Relaxed point defects in NaLiMgZn2Sn2S8 (P-4)

Each is one defect in a periodic cell, named by the atoms that it adds and removes. Nearby atoms may have rearranged, and its site needn't be the most stable one. Unless it was free, the lattice is the bulk crystal's, which may come from another functional.

Mg in place of one S atom (Li4Mg5Na4S31Sn8Zn8, charge -3, atomic moments summing to 0.5 μB), loosely relaxed in r2SCAN:
60
Lattice="10.8406 0 0 0 10.8406 0 0 0 11.8446" pbc="T T T"
Na 5.503 5.352 0.02
Li 8.141 8.172 0.008
Li 2.681 8.268 0.132
Li 2.146 2.69 0.627
S 10.609 3.269 0.771
S 6.828 1.613 1.632
S 6.928 6.848 1.639
S 9.538 9.545 1.598
S 3.921 3.984 1.688
S 1.315 6.92 1.684
S 4.199 9.363 1.735
S 1.504 1.046 2.11
Sn 8.405 5.163 2.904
Sn 8.145 0.086 2.985
Zn 0.089 2.711 2.962
Zn 5.607 8.026 3.033
Sn 2.663 5.487 3.09
Zn 10.769 8.215 3.147
Zn 5.422 2.814 3.157
Sn 2.964 10.628 3.375
S 9.524 1.452 4.406
S 6.699 9.6 4.43
S 1.263 4.134 4.511
S 6.567 4.253 4.51
S 4.169 6.749 4.499
S 9.567 6.822 4.506
S 4.313 1.327 4.659
S 1.337 9.412 4.688
Mg 7.967 2.779 5.797
Mg 8.085 8.139 5.803
Mg 2.754 2.738 5.924
Mg 2.753 8.026 6.032
S 6.785 1.183 7.122
S 9.334 4.255 7.115
S 9.588 9.489 7.187
S 6.537 6.842 7.252
S 1.232 1.499 7.437
S 1.381 6.541 7.386
S 3.906 9.661 7.484
S 4.141 3.937 7.642
Zn 7.98 5.496 8.524
Zn 8.138 10.773 8.479
Sn 10.752 7.997 8.668
Sn 5.374 8.273 8.813
Zn 2.851 5.533 8.908
Zn 2.311 10.777 8.879
Sn 10.433 3.102 9.023
Mg 2.479 2.881 9.101
Sn 5.791 2.279 9.173
S 9.184 1.219 10.007
S 9.314 6.73 10.065
S 6.84 9.573 10.147
S 7.122 4.172 10.163
S 1.182 9.26 10.22
S 4.024 6.946 10.3
S 2.912 1.251 10.708
Na 0.493 5.45 11.363
Na 5.191 0.291 11.749
Na 0.175 0.458 11.759
Li 8.422 2.744 11.783

Zn in place of one S atom (Li4Mg4Na4S31Sn8Zn9, charge +2), loosely relaxed in r2SCAN:
60
Lattice="10.8406 0 0 0 10.8406 0 0 0 11.8446" pbc="T T T"
Na 5.285 10.801 0.003
Na 0.12 0.116 0.088
Li 2.685 2.639 0.077
Li 2.701 8.226 0.056
S 1.38 6.888 1.646
S 6.754 1.429 1.665
S 9.499 3.879 1.68
S 4.041 3.989 1.658
S 6.884 6.826 1.67
S 9.443 9.422 1.656
S 4.03 9.363 1.794
S 1.656 1.335 1.916
Zn 5.795 3.14 2.799
Sn 8.192 0.06 3.04
Sn 2.719 5.475 3.045
Zn 5.395 8.012 3.02
Zn 0.118 2.613 3.064
Sn 8.3 5.457 3.057
Zn 0.089 8.235 3.083
Sn 3.06 0.022 3.5
S 1.224 4.182 4.436
S 9.604 1.28 4.525
S 6.753 4.227 4.517
S 4.181 6.67 4.535
S 9.666 6.792 4.498
S 6.691 9.52 4.478
S 1.266 9.536 4.576
Zn 5.09 0.001 5.601
Mg 8.155 2.722 5.842
Mg 2.57 7.983 5.851
Mg 8.18 8.101 5.915
Mg 2.342 3.099 6.218
S 6.574 1.247 7.127
S 6.688 6.68 7.235
S 3.994 9.528 7.239
S 1.202 1.283 7.271
S 9.512 4.133 7.296
S 4.116 4.259 7.296
S 9.544 9.597 7.258
S 1.228 6.614 7.355
Zn 2.584 0.043 8.693
Sn 5.322 2.722 8.704
Zn 8.099 5.427 8.665
Sn 5.426 8.095 8.708
Sn 10.791 8.133 8.742
Zn 8.119 10.764 8.657
Sn 10.751 2.694 8.79
Zn 2.655 5.438 8.788
S 9.314 1.316 10.122
S 3.915 1.369 10.071
S 6.846 3.973 10.05
S 9.302 6.83 10.11
S 3.926 6.883 10.12
S 1.408 9.47 10.113
S 6.787 9.504 10.074
S 1.42 3.968 10.167
Li 8.105 2.688 11.8
Na 10.787 5.442 11.807
Na 5.435 5.458 11.758
Li 8.09 8.189 11.802

Zn in place of one S atom (Li4Mg4Na4S31Sn8Zn9, charge +4), loosely relaxed in r2SCAN:
60
Lattice="10.8406 0 0 0 10.8406 0 0 0 11.8446" pbc="T T T"
S 9.474 3.94 1.645
S 3.944 3.996 1.645
S 4.163 9.316 1.628
S 1.497 1.378 1.709
S 6.703 1.476 1.712
S 6.883 6.888 1.701
S 1.352 7.069 1.713
S 9.418 9.455 1.736
Sn 2.278 10.228 2.663
Zn 5.715 3.196 2.803
Sn 2.658 5.501 3.035
Sn 8.153 0.137 3.069
Zn 10.819 2.647 3.064
Sn 8.241 5.446 3.065
Zn 5.384 7.954 3.093
Zn 10.68 8.128 3.195
S 1.181 4.16 4.377
S 6.694 4.25 4.525
S 4.141 6.673 4.537
S 6.686 9.511 4.492
S 9.603 1.304 4.555
S 9.621 6.679 4.595
S 1.177 9.586 4.617
Mg 8.201 2.834 5.834
Mg 2.638 8.042 5.869
Mg 8.186 8.074 5.971
Zn 5.7 10.573 6.228
Mg 2.24 3.193 6.272
S 4.132 4.271 7.236
S 6.67 6.669 7.249
S 1.175 1.309 7.279
S 6.779 1.377 7.297
S 9.557 4.213 7.293
S 1.266 6.656 7.292
S 4.027 9.543 7.32
S 9.577 9.599 7.256
Zn 2.553 0.113 8.714
Sn 5.314 2.824 8.748
Zn 2.666 5.448 8.72
Zn 8.128 5.459 8.679
Sn 10.82 8.117 8.73
Zn 8.214 10.766 8.723
Sn 10.733 2.74 8.793
Sn 5.463 8.044 8.785
S 3.929 1.402 10.056
S 9.272 1.414 10.14
S 1.422 4.033 10.124
S 6.848 4.056 10.079
S 3.943 6.803 10.122
S 9.34 6.846 10.119
S 1.433 9.472 10.101
S 6.842 9.481 10.092
Li 2.706 2.711 11.711
Li 2.723 8.133 11.717
Na 5.395 0.076 11.757
Na 10.779 0.058 11.772
Li 8.067 2.756 11.811
Na 0.012 5.508 11.822
Na 5.443 5.469 11.825
Li 8.126 8.185 11.805

Zn in place of one S atom (Li4Mg4Na4S31Sn8Zn9, charge -2), loosely relaxed in r2SCAN:
60
Lattice="10.8406 0 0 0 10.8406 0 0 0 11.8446" pbc="T T T"
Li 2.648 2.697 0.046
Na 5.402 0.01 0.06
Li 7.999 2.711 0.067
Na 5.345 5.4 0.087
S 1.196 6.863 1.549
S 3.957 9.172 1.482
S 6.855 6.851 1.689
S 9.311 9.491 1.68
S 1.448 1.33 1.764
S 6.605 1.593 1.833
S 3.999 3.939 1.807
S 9.448 3.907 1.771
Sn 2.595 5.507 2.963
Zn 5.346 8.115 2.977
Zn 10.735 8.164 3.041
Sn 8.036 0.134 3.087
Zn 0.09 2.61 3.126
Sn 8.166 5.429 3.129
Sn 2.886 10.675 3.2
Zn 5.267 2.732 3.534
S 4.069 6.744 4.438
S 1.253 4.197 4.489
S 9.507 6.838 4.537
S 1.133 9.406 4.468
S 6.49 9.669 4.485
S 9.523 1.323 4.568
S 6.723 4.267 4.619
Zn 4.486 0.983 5.057
Mg 3.121 3.203 5.7
Mg 2.602 8.108 5.886
Mg 8.021 8.25 5.914
Mg 8.14 2.811 5.983
S 2.574 1.037 6.469
S 6.63 1.327 7.303
S 4.261 9.296 7.286
S 9.441 9.699 7.315
S 9.602 4.077 7.388
S 6.873 6.643 7.353
S 1.233 6.691 7.353
S 4.187 4.452 7.452
Zn 2.99 0.058 8.504
Sn 0.082 2.24 8.624
Zn 8.312 5.38 8.736
Sn 10.826 8.254 8.689
Zn 8.007 0.002 8.84
Sn 5.423 2.84 8.768
Sn 5.426 7.89 8.812
Zn 2.514 5.349 8.862
S 1.496 9.663 9.937
S 4.028 1.425 10.115
S 1.385 3.869 10.172
S 6.88 4.137 10.187
S 3.857 6.74 10.228
S 9.444 6.937 10.157
S 6.751 9.365 10.173
S 9.122 1.354 10.299
Na 10.716 5.253 11.738
Li 2.564 8.163 11.696
Na 10.827 0.05 11.816
Li 8.09 8.18 11.831

Zn in place of one S atom (Li4Mg4Na4S31Sn8Zn9, charge -4), relaxed in r2SCAN:
60
Lattice="10.8406 0 0 0 10.8406 0 0 0 11.8446" pbc="T T T"
Li 2.647 8.348 0.135
Li 2.075 2.753 0.683
S 10.529 3.295 0.842
S 6.785 1.593 1.599
S 6.856 6.807 1.586
S 9.505 9.537 1.592
S 1.34 6.902 1.682
S 4.188 9.405 1.727
S 3.905 3.946 1.765
S 1.477 1.032 2.11
Sn 8.344 5.141 2.876
Sn 8.106 0.091 2.968
Zn 0.082 2.694 3.007
Zn 5.579 8.014 3.002
Sn 2.655 5.477 3.137
Zn 10.767 8.186 3.112
Zn 5.421 2.768 3.187
Sn 2.937 10.625 3.391
S 9.478 1.442 4.405
S 6.704 9.552 4.407
S 1.273 4.099 4.549
S 6.544 4.24 4.527
S 4.161 6.766 4.521
S 9.555 6.802 4.465
S 4.286 1.312 4.674
S 1.337 9.336 4.667
Mg 7.966 2.803 5.829
Mg 8.079 8.079 5.812
Mg 2.722 2.664 6.043
Mg 2.761 8.026 6.111
S 1.084 1.181 7.084
S 6.774 1.188 7.103
S 9.368 4.272 7.121
S 9.533 9.422 7.234
S 6.568 6.844 7.333
S 1.449 6.55 7.536
S 3.934 9.724 7.469
S 3.973 3.877 7.753
Zn 8.188 0.05 8.495
Sn 0.02 2.911 8.632
Zn 8.02 5.399 8.622
Sn 10.743 7.992 8.735
Zn 2.225 0.062 8.765
Sn 5.472 8.417 8.803
Sn 5.568 2.277 9.088
Zn 2.852 5.69 9.257
Zn 2.385 3.506 9.846
S 9.354 1.398 9.875
S 9.329 6.683 10.139
S 6.938 4.138 10.155
S 1.164 9.35 10.21
S 6.928 9.706 10.177
S 4.15 7.219 10.372
S 2.737 1.401 10.595
Na 0.527 5.394 11.384
Li 8.422 2.817 11.602
Na 5.06 0.374 11.675
Na 0.102 0.506 11.766
Na 5.321 5.342 11.825
Li 8.099 8.158 11.84

Zn in place of one S atom (Li4Mg4Na4S31Sn8Zn9, charge +3, atomic moments summing to 0.6 μB), relaxed in r2SCAN:
60
Lattice="10.8406 0 0 0 10.8406 0 0 0 11.8446" pbc="T T T"
S 1.367 6.879 1.639
S 1.408 1.419 1.683
S 6.727 1.409 1.693
S 4.007 3.932 1.674
S 9.398 3.94 1.661
S 6.826 6.89 1.69
S 3.984 9.339 1.699
S 9.411 9.384 1.698
Zn 5.79 3.141 2.81
Sn 8.208 0.087 3.043
Zn 10.837 2.683 3.024
Sn 2.693 5.45 3.032
Zn 5.307 8.018 3.034
Sn 8.227 5.5 3.062
Zn 0.034 8.156 3.084
Sn 2.72 10.831 3.135
S 1.202 4.147 4.407
S 9.614 1.302 4.528
S 6.719 4.243 4.531
S 4.152 6.663 4.525
S 9.663 6.739 4.52
S 6.701 9.5 4.475
S 1.195 9.556 4.547
Mg 8.22 2.813 5.82
Mg 2.604 8.047 5.806
Mg 8.212 8.07 5.931
Mg 2.296 3.139 6.249
Zn 5.696 10.579 6.182
S 6.7 6.668 7.248
S 1.198 1.284 7.277
S 6.788 1.358 7.302
S 4.148 4.25 7.262
S 9.562 4.182 7.307
S 1.274 6.645 7.284
S 4.036 9.528 7.291
S 9.559 9.597 7.261
Zn 2.587 0.096 8.71
Zn 8.133 5.439 8.684
Zn 2.674 5.457 8.726
Sn 10.822 8.11 8.708
Sn 10.763 2.714 8.799
Sn 5.325 2.793 8.767
Sn 5.462 8.042 8.77
Zn 8.226 10.754 8.752
S 3.937 1.386 10.087
S 1.448 4.015 10.122
S 6.861 4.03 10.094
S 3.939 6.829 10.129
S 9.342 6.845 10.112
S 1.456 9.439 10.065
S 6.822 9.484 10.095
S 9.344 1.365 10.174
Li 2.663 2.687 11.811
Li 8.066 2.694 11.816
Na 5.416 5.444 11.822
Na 10.788 5.41 11.798
Li 2.661 8.151 11.801
Li 8.092 8.169 11.802
Na 0.025 10.787 11.826
Na 5.319 10.802 11.823

Zn in place of one S atom (Li4Mg4Na4S31Sn8Zn9, charge -1, atomic moments summing to 0.6 μB), relaxed in r2SCAN:
60
Lattice="10.8406 0 0 0 10.8406 0 0 0 11.8446" pbc="T T T"
Li 2.577 2.724 0.045
Li 8.077 8.151 0.012
Na 5.347 5.251 0.128
S 1.345 6.813 1.641
S 3.906 9.376 1.587
S 1.286 1.43 1.684
S 6.75 1.468 1.683
S 9.328 3.999 1.716
S 6.729 6.898 1.68
S 9.393 9.387 1.687
S 3.995 3.794 1.867
Zn 5.251 8.174 2.995
Sn 8.102 0.041 3.053
Zn 10.784 2.697 3.056
Sn 2.677 5.407 3.079
Sn 8.053 5.482 3.114
Zn 0.019 8.135 3.089
Sn 2.846 0.159 3.196
Zn 5.431 2.552 3.333
S 9.525 1.317 4.529
S 1.112 4.206 4.484
S 4.133 6.721 4.485
S 9.46 6.846 4.517
S 1.246 9.475 4.46
S 6.504 9.677 4.498
S 6.646 4.176 4.569
Zn 4.923 0.979 5.292
Mg 8.157 2.821 5.924
Mg 2.666 8.121 5.882
Mg 7.991 8.217 5.929
S 2.87 0.922 6.372
Mg 2.231 3.163 6.351
S 6.615 1.353 7.231
S 9.604 4.111 7.341
S 6.843 6.578 7.344
S 4.332 9.241 7.326
S 9.466 9.676 7.258
S 4.032 4.41 7.388
S 1.283 6.702 7.35
Zn 3.006 10.825 8.491
Sn 0.149 2.395 8.609
Sn 5.34 2.848 8.705
Zn 8.307 5.374 8.724
Sn 10.824 8.231 8.67
Zn 8.069 10.806 8.771
Zn 2.559 5.449 8.936
Sn 5.493 7.862 8.856
S 1.497 9.636 9.914
S 3.962 1.442 10.069
S 9.244 1.393 10.131
S 6.847 4.089 10.113
S 9.433 6.923 10.135
S 1.35 3.98 10.215
S 6.822 9.394 10.161
S 3.932 6.757 10.314
Li 8.077 2.713 11.804
Na 10.738 5.375 11.824
Li 2.62 8.203 11.787
Na 5.351 10.837 11.813
Na 10.791 10.836 11.766

Zn in place of one S atom (Li4Mg4Na4S31Sn8Zn9, charge -3, atomic moments summing to 0.5 μB), relaxed in r2SCAN:
60
Lattice="10.8406 0 0 0 10.8406 0 0 0 11.8446" pbc="T T T"
Na 5.432 5.368 0.047
Li 8.121 8.178 0.027
Li 2.647 8.315 0.149
Li 2.104 2.728 0.67
S 10.569 3.289 0.807
S 6.796 1.617 1.614
S 6.904 6.844 1.634
S 9.511 9.552 1.61
S 3.908 3.974 1.731
S 1.321 6.916 1.689
S 4.192 9.38 1.734
S 1.494 1.039 2.101
Sn 8.378 5.159 2.905
Sn 8.112 0.105 2.983
Zn 0.09 2.703 2.984
Zn 5.589 8.023 3.038
Sn 2.652 5.489 3.12
Zn 10.755 8.204 3.136
Zn 5.423 2.797 3.183
Sn 2.947 10.632 3.384
S 9.5 1.457 4.408
S 6.699 9.584 4.431
S 1.261 4.119 4.534
S 6.56 4.253 4.537
S 4.158 6.754 4.525
S 9.561 6.815 4.505
S 4.281 1.334 4.674
S 1.326 9.387 4.673
Mg 7.979 2.799 5.821
Mg 8.06 8.094 5.819
Mg 2.686 2.678 5.991
Mg 2.749 8.048 6.063
S 6.76 1.215 7.125
S 9.389 4.262 7.149
S 1.083 1.231 7.15
S 9.519 9.46 7.228
S 6.554 6.814 7.333
S 1.361 6.576 7.436
S 3.928 9.684 7.492
S 3.958 3.867 7.781
Zn 8.135 0.004 8.503
Zn 8.027 5.433 8.623
Sn 10.755 2.881 8.681
Sn 10.727 8.037 8.729
Zn 2.262 0.048 8.784
Sn 5.424 8.335 8.829
Zn 2.889 5.681 8.918
Sn 5.679 2.261 9.169
Zn 2.371 3.363 9.586
S 9.295 1.354 9.919
S 9.335 6.716 10.135
S 6.989 4.162 10.177
S 1.187 9.352 10.21
S 6.855 9.661 10.19
S 4.05 7.04 10.334
S 2.796 1.41 10.604
Na 0.499 5.424 11.399
Na 5.071 0.365 11.744
Li 8.425 2.824 11.677
Na 0.107 0.492 11.781

Zn in place of one Na atom (Li4Mg4Na3S32Sn8Zn9, charge +1), relaxed in r2SCAN:
60
Lattice="10.8406 0 0 0 10.8406 0 0 0 11.8446" pbc="T T T"
Li 8.101 2.734 0.022
Li 2.736 8.115 0.017
S 1.299 1.341 1.483
S 9.545 9.497 1.485
S 6.795 1.482 1.676
S 4.02 3.955 1.709
S 9.425 3.98 1.672
S 1.42 6.859 1.665
S 6.827 6.886 1.711
S 4.049 9.358 1.674
Sn 8.153 0.038 3.018
Zn 10.817 2.704 3.031
Zn 0.031 8.136 3.028
Sn 2.693 10.808 3.014
Zn 5.421 2.72 3.138
Sn 2.711 5.419 3.106
Sn 8.136 5.424 3.109
Zn 5.423 8.12 3.138
S 4.093 1.283 4.467
S 9.621 1.282 4.467
S 1.236 4.073 4.475
S 9.602 6.782 4.475
S 1.222 9.565 4.463
S 6.744 9.565 4.468
S 6.704 4.112 4.556
S 4.134 6.736 4.555
Mg 2.661 2.672 5.918
Mg 8.168 2.666 5.919
Mg 2.667 8.176 5.918
Mg 8.175 8.176 5.92
S 4.112 4.132 7.28
S 6.741 6.702 7.284
S 1.283 1.216 7.372
S 6.784 1.233 7.37
S 9.563 4.087 7.376
S 1.283 6.744 7.374
S 4.069 9.602 7.361
S 9.567 9.622 7.372
Sn 5.426 2.705 8.729
Zn 2.725 5.415 8.697
Zn 8.127 5.418 8.701
Sn 5.422 8.13 8.728
Zn 2.713 0.028 8.804
Sn 0.04 2.683 8.824
Sn 10.806 8.151 8.823
Zn 8.142 10.808 8.813
S 6.89 4.011 10.128
S 3.953 6.828 10.125
S 3.982 1.422 10.168
S 1.48 4.047 10.163
S 9.36 6.799 10.166
S 6.854 9.423 10.172
S 9.496 1.301 10.358
S 1.345 9.545 10.353
Na 5.416 0.007 11.84
Li 2.724 2.74 11.823
Na 5.42 5.424 11.836
Na 10.836 5.421 11.841
Li 8.11 8.113 11.829
Zn 0 10.838 11.836

Zn in place of one Sn atom (Li4Mg4Na4S32Sn7Zn9, charge -2), relaxed in r2SCAN:
60
Lattice="10.8406 0 0 0 10.8406 0 0 0 11.8446" pbc="T T T"
S 1.398 1.454 1.699
S 6.806 1.457 1.715
S 4.036 3.961 1.717
S 9.447 3.965 1.698
S 1.385 6.848 1.684
S 6.813 6.863 1.699
S 4.028 9.396 1.702
S 9.457 9.408 1.681
Sn 2.707 0.014 3.11
Sn 8.144 0.012 3.103
Zn 0.001 2.709 3.131
Sn 2.701 5.408 3.107
Sn 8.137 5.408 3.106
Zn 0 8.127 3.094
Zn 5.421 8.128 3.121
Zn 5.421 2.708 3.153
S 4.131 1.322 4.549
S 9.575 1.306 4.54
S 1.255 4.124 4.541
S 6.702 4.108 4.544
S 4.142 6.735 4.528
S 9.578 6.739 4.515
S 1.254 9.529 4.512
S 6.692 9.535 4.523
Mg 2.629 2.668 6.036
Mg 8.195 2.754 6.035
Mg 2.7 8.149 5.959
Mg 8.129 8.118 5.957
S 1.236 1.28 7.345
S 6.714 1.251 7.301
S 9.605 4.134 7.337
S 4.128 4.162 7.296
S 1.316 6.686 7.329
S 6.724 6.67 7.32
S 4.117 9.589 7.319
S 9.526 9.57 7.325
Zn 2.628 0.083 8.661
Sn 5.418 2.706 8.732
Zn 8.215 5.329 8.657
Sn 5.418 8.128 8.737
Zn 8.198 0.101 8.791
Zn 10.839 2.708 8.764
Zn 2.648 5.312 8.789
Sn 10.838 8.126 8.751
S 3.996 1.368 10.137
S 9.387 1.461 10.139
S 1.453 3.956 10.134
S 6.84 4.048 10.132
S 3.959 6.821 10.13
S 9.377 6.815 10.144
S 1.459 9.438 10.145
S 6.879 9.436 10.128
Na 10.811 0.066 11.767
Li 8.143 2.666 11.757
Li 2.685 2.759 11.756
Na 0.028 5.357 11.764
Na 5.39 5.424 11.825
Li 2.701 8.126 11.816
Li 8.132 8.14 11.814
Na 5.447 10.837 11.825

Sn in place of one S atom (Li4Mg4Na4S31Sn9Zn8, charge -2), loosely relaxed in r2SCAN:
60
Lattice="10.8406 0 0 0 10.8406 0 0 0 11.8446" pbc="T T T"
Li 2.682 2.649 0.054
Na 5.414 5.145 0.185
S 6.936 1.337 1.578
S 1.276 1.392 1.632
S 9.495 9.253 1.613
S 3.917 9.368 1.641
S 9.42 3.994 1.674
S 1.447 6.747 1.683
S 6.786 6.856 1.651
S 4.074 3.676 1.927
Zn 5.351 8.155 3.008
Sn 8.237 10.752 3.015
Zn 0.003 2.701 3.057
Sn 2.783 5.336 3.114
Sn 8.134 5.467 3.081
Zn 0.03 7.996 3.064
Sn 2.648 0.021 3.173
Zn 5.748 2.438 3.256
S 6.737 9.492 4.426
S 9.581 1.294 4.481
S 6.753 4.149 4.516
S 1.16 4.195 4.494
S 4.18 6.734 4.508
S 9.567 6.718 4.532
S 1.11 9.421 4.463
Sn 4.245 1.318 5.049
Mg 2.742 8.269 5.83
Mg 8.214 2.78 5.908
Mg 8.094 8.095 5.956
Mg 2.459 3.048 6.208
S 4.117 10.144 6.632
S 1.129 1.367 7.308
S 6.779 6.659 7.337
S 1.447 6.753 7.342
S 9.502 9.629 7.287
S 6.795 1.392 7.351
S 9.589 4.195 7.372
S 4.078 4.373 7.471
Zn 2.809 0.139 8.395
Zn 8.175 5.548 8.719
Sn 5.073 8.096 8.684
Sn 0.068 8.226 8.661
Sn 5.462 2.857 8.753
Zn 8.018 10.725 8.787
Sn 10.702 2.661 8.861
Zn 2.664 5.482 8.988
S 1.646 9.534 9.93
S 3.986 1.445 10.02
S 9.51 6.924 10.124
S 6.786 9.361 10.13
S 9.292 1.281 10.228
S 1.372 3.93 10.227
S 6.971 4.085 10.175
S 3.911 6.584 10.516
Li 8.054 8.147 11.747
Na 0.075 10.688 11.738
Li 8.171 2.697 11.827
Na 10.821 5.434 11.826
Li 2.697 8.076 11.839
Na 5.343 10.794 11.777

Sn in place of one Na atom (Li4Mg4Na3S32Sn9Zn8, charge +3), relaxed in r2SCAN:
60
Lattice="10.8406 0 0 0 10.8406 0 0 0 11.8446" pbc="T T T"
Na 10.837 5.42 0.006
Li 8.043 2.811 0.094
Li 2.799 8.04 0.08
S 1.357 1.383 1.503
S 9.478 9.459 1.503
S 6.762 1.499 1.676
S 4.003 3.946 1.714
S 9.421 3.993 1.686
S 1.421 6.851 1.676
S 6.839 6.897 1.711
S 4.08 9.345 1.668
Sn 8.064 0.108 3.087
Zn 5.419 2.764 3.149
Zn 10.732 2.788 3.129
Sn 2.72 5.415 3.12
Sn 8.122 5.438 3.125
Zn 0.111 8.055 3.122
Zn 5.42 8.077 3.145
Sn 2.78 10.739 3.081
S 4.115 1.295 4.479
S 9.625 1.262 4.493
S 1.236 4.085 4.502
S 9.599 6.778 4.501
S 1.211 9.588 4.485
S 6.713 9.556 4.479
S 6.697 4.129 4.571
S 4.139 6.721 4.569
Mg 2.671 2.677 5.919
Mg 8.16 2.68 5.922
Mg 2.674 8.167 5.914
Mg 8.161 8.175 5.918
S 6.773 1.234 7.344
S 4.127 4.136 7.266
S 6.727 6.697 7.268
S 4.085 9.596 7.331
S 1.265 1.204 7.354
S 9.551 4.117 7.363
S 1.3 6.712 7.354
S 9.589 9.629 7.352
Zn 2.805 0.106 8.706
Sn 5.435 2.717 8.716
Zn 2.766 5.413 8.688
Zn 8.083 5.418 8.693
Sn 5.417 8.115 8.715
Sn 10.746 8.057 8.746
Zn 8.06 10.728 8.718
Sn 0.103 2.769 8.752
S 6.901 3.997 10.129
S 3.947 6.834 10.123
S 3.99 1.426 10.157
S 1.493 4.072 10.162
S 9.348 6.771 10.163
S 6.85 9.417 10.158
S 1.391 9.474 10.338
S 9.456 1.368 10.353
Na 5.422 0.007 11.822
Li 2.797 2.8 11.763
Na 5.422 5.419 11.842
Li 8.039 8.052 11.76
Sn 0.001 10.837 11.837

Sn in place of one Na atom (Li4Mg4Na3S32Sn9Zn8, charge +1), relaxed in r2SCAN:
60
Lattice="10.8406 0 0 0 10.8406 0 0 0 11.8446" pbc="T T T"
Sn 10.572 0.198 0.08
Li 2.705 8.155 0.076
S 1.516 1.378 1.731
S 6.87 1.406 1.682
S 4.05 3.917 1.706
S 9.492 3.917 1.684
S 1.431 6.827 1.722
S 6.843 6.825 1.701
S 4.097 9.33 1.722
S 9.466 9.227 1.793
Zn 0.026 2.678 3.123
Zn 5.474 2.677 3.111
Sn 2.761 5.381 3.119
Sn 8.179 5.383 3.092
Zn 5.466 8.053 3.149
Sn 8.13 10.804 3.136
Zn 0.104 8.026 3.217
Sn 2.837 10.76 3.175
S 9.608 1.264 4.528
S 1.288 4.076 4.523
S 6.691 4.119 4.509
S 4.251 1.276 4.567
S 4.177 6.69 4.572
S 9.613 6.653 4.569
S 1.287 9.54 4.566
S 6.689 9.506 4.556
Mg 2.76 2.692 5.912
Mg 8.133 2.713 5.89
Mg 8.148 8.086 5.921
Mg 2.725 8.121 5.956
S 6.647 1.279 7.223
S 9.528 4.265 7.19
S 1.302 1.262 7.279
S 4.104 4.195 7.311
S 6.672 6.704 7.306
S 9.558 9.587 7.272
S 1.294 6.724 7.373
S 4.064 9.611 7.37
Sn 0.013 2.826 8.588
Zn 8.059 10.837 8.576
Sn 5.416 2.736 8.711
Zn 2.72 5.44 8.749
Zn 8.104 5.427 8.666
Zn 2.69 0.082 8.755
Sn 10.783 8.149 8.762
Sn 5.407 8.16 8.759
S 9.268 1.553 9.874
S 1.426 4.029 10.118
S 6.841 4.074 10.113
S 9.354 6.804 10.135
S 6.901 9.484 10.114
S 3.982 1.427 10.151
S 3.921 6.888 10.17
S 1.32 9.559 10.279
Li 2.747 2.753 11.794
Li 8.1 2.773 11.812
Na 5.369 5.437 11.839
Na 10.837 5.437 11.838
Li 8.072 8.084 11.793
Na 5.413 10.833 11.837

Sn in place of one Li atom (Li3Mg4Na4S32Sn9Zn8, charge +3), relaxed in r2SCAN:
60
Lattice="10.8406 0 0 0 10.8406 0 0 0 11.8446" pbc="T T T"
Li 8.125 2.716 0.006
Li 8.129 8.135 0.002
Na 5.562 10.683 0.049
Na 10.707 5.574 0.07
S 1.365 1.411 1.58
S 4.052 4.017 1.578
S 6.849 1.427 1.675
S 9.403 3.994 1.683
S 1.366 6.945 1.702
S 6.819 6.903 1.749
S 4.056 9.33 1.696
S 9.438 9.363 1.752
Zn 5.558 2.621 3.141
Zn 10.709 2.807 3.14
Sn 2.619 5.519 3.12
Sn 8.131 5.453 3.135
Sn 2.802 10.75 3.122
Sn 8.128 10.82 3.132
Zn 5.457 8.131 3.187
Zn 10.8 8.135 3.192
S 4.151 1.343 4.479
S 9.611 1.303 4.524
S 1.261 4.097 4.483
S 6.647 4.129 4.525
S 4.164 6.672 4.538
S 1.25 9.604 4.539
S 9.603 6.686 4.595
S 6.651 9.587 4.589
Mg 2.704 2.715 5.916
Mg 8.133 2.72 5.908
Mg 2.702 8.132 5.923
Mg 8.125 8.134 5.92
S 6.683 6.644 7.244
S 9.59 9.604 7.24
S 6.681 1.249 7.291
S 9.599 4.165 7.301
S 1.304 6.649 7.316
S 4.13 9.602 7.305
S 1.349 1.267 7.369
S 4.078 4.147 7.367
Zn 8.135 5.452 8.647
Zn 8.142 10.801 8.641
Sn 10.753 2.618 8.715
Sn 5.519 2.791 8.705
Zn 2.805 5.556 8.704
Sn 5.451 8.12 8.699
Sn 10.814 8.127 8.702
Zn 2.63 10.693 8.696
S 9.324 1.372 10.135
S 6.931 4.046 10.132
S 9.358 6.821 10.086
S 6.914 9.428 10.072
S 3.997 6.858 10.161
S 1.422 9.407 10.155
S 4.027 1.353 10.261
S 1.396 4.057 10.278
Sn 2.716 2.705 11.836
Na 5.566 5.542 11.777
Li 2.706 8.14 11.83
Na 10.693 10.722 11.779
